Relaxed point defects in NaPrSe2 (R-3m)

Each is one defect in a periodic cell, named by the atoms that it adds and removes. Nearby atoms may have rearranged, and its site needn't be the most stable one. Unless it was free, the lattice is the bulk crystal's, which may come from another functional.

One interstitial He atom (HeNa16Pr16Se32), relaxed in r2SCAN with the lattice free:
65
Lattice="-8.6092 -4.9705 -6.9702 0 -9.941 6.9702 -17.2184 -9.941 6.9702" pbc="T T T"
Se -12.927 -7.464 -5.21
Se -8.606 -7.459 -5.188
Pr -6.471 -6.198 -3.496
Se -10.782 -8.678 -1.85
Na -12.927 -7.505 -0.05
Na -15.081 -11.168 -0.032
Na -10.773 -11.168 -0.032
Na -6.47 -11.177 -0.021
Na -8.62 -7.451 -0.025
Na -4.318 -7.45 -0.021
Se -17.248 -17.4 1.783
Se -21.536 -17.329 1.823
Se -19.386 -13.662 1.792
Se -15.092 -13.655 1.76
Se -10.762 -13.655 1.76
Se -6.468 -13.662 1.792
Se -12.927 -9.916 1.783
Se -8.621 -9.933 1.792
Se -4.318 -9.935 1.794
Se -10.721 -6.238 1.823
Se -6.47 -6.209 1.792
Se -2.165 -6.209 1.792
Pr -15.084 -16.151 3.412
Pr -10.77 -16.151 3.412
Pr -17.232 -12.42 3.449
Pr -12.927 -12.414 3.412
Pr -8.622 -12.42 3.449
Pr -4.318 -4.965 3.449
Pr -19.383 -16.139 3.474
Pr -10.768 -8.697 3.474
Pr -6.469 -8.692 3.462
Pr -0.021 -4.967 3.474
Se -12.927 -14.905 4.998
Se -23.68 -18.638 5.128
Se -19.392 -18.638 5.128
Se -15.072 -18.619 5.12
Se -21.536 -14.898 5.141
Se -17.216 -14.906 5.12
Se -8.638 -14.906 5.12
Se -15.071 -11.19 5.12
Se -10.783 -11.19 5.12
Se -6.475 -11.18 5.125
Se -8.616 -7.453 5.141
Se -4.318 -7.444 5.125
Na -19.384 -21.118 6.949
Na -17.234 -17.392 6.945
Na -19.377 -13.669 6.938
Na -6.477 -13.669 6.938
Na -15.128 -13.635 6.92
Na -10.726 -13.635 6.92
Na -12.927 -9.932 6.945
Na -8.631 -9.937 6.938
Na -4.318 -9.935 6.929
He -12.927 -14.905 7.662
Se -17.233 -19.874 8.762
Se -15.133 -16.179 8.793
Pr -21.536 -22.36 10.432
Pr -19.385 -18.633 10.432
Pr -15.086 -18.638 10.444
Pr -12.927 -14.905 10.425
Pr -8.614 -14.909 10.444
Se -19.379 -21.121 12.095
Se -17.238 -17.394 12.111
Se -12.927 -17.381 12.098
Na -17.223 -19.878 13.908
